Relaxed surfaces of TaNZr (P4/nmm)

Miller indices refer to the conventional cell with roughly a = 3.3 Å, c = 16.4 Å. A slab's termination, or an adsorbate's site, needn't be the most stable one. Unless it was free, the lattice is the bulk crystal's, which may come from another functional.

A (001) slab with CO added as an adsorbate (CN16OTa16Zr16), relaxed in RPBE with the first 32 atoms held:
50
Lattice="6.6097 0 0 0 6.6097 0 0 0 28.7621" pbc="T T F"
N 0.826 0.826 6.23
N 4.131 0.826 6.23
N 0.826 4.131 6.23
N 4.131 4.131 6.23
Zr 2.479 2.479 6.394
Zr 5.783 2.479 6.394
Zr 2.479 5.783 6.394
Zr 5.783 5.783 6.394
N 2.479 2.479 8.488
N 5.783 2.479 8.488
N 2.479 5.783 8.488
N 5.783 5.783 8.488
Zr 0.826 0.826 8.619
Zr 4.131 0.826 8.619
Zr 0.826 4.131 8.619
Zr 4.131 4.131 8.619
Ta 2.479 2.479 10.67
Ta 5.783 2.479 10.67
Ta 2.479 5.783 10.67
Ta 5.783 5.783 10.67
Ta 0.826 0.826 12.302
Ta 4.131 0.826 12.302
Ta 0.826 4.131 12.302
Ta 4.131 4.131 12.302
Ta 2.479 2.479 13.96
Ta 5.783 2.479 13.96
Ta 2.479 5.783 13.96
Ta 5.783 5.783 13.96
Ta 0.826 0.826 15.592
Ta 4.131 0.826 15.592
Ta 0.826 4.131 15.592
Ta 4.131 4.131 15.592
Zr 2.472 2.484 17.662
Zr 5.789 2.484 17.662
N 0.828 4.129 17.737
Zr 2.473 5.777 17.662
Zr 5.788 5.778 17.661
N 0.826 0.826 17.785
N 4.131 0.826 17.775
N 4.131 4.131 17.785
Zr 0.826 0.826 19.878
Zr 4.13 0.826 19.867
Zr 0.826 4.131 19.947
Zr 4.131 4.13 19.878
N 2.497 2.46 20.006
N 5.764 2.461 20.006
N 2.495 5.801 20.008
N 5.766 5.801 20.007
C 0.84 4.089 22.346
O 0.853 4.052 23.501
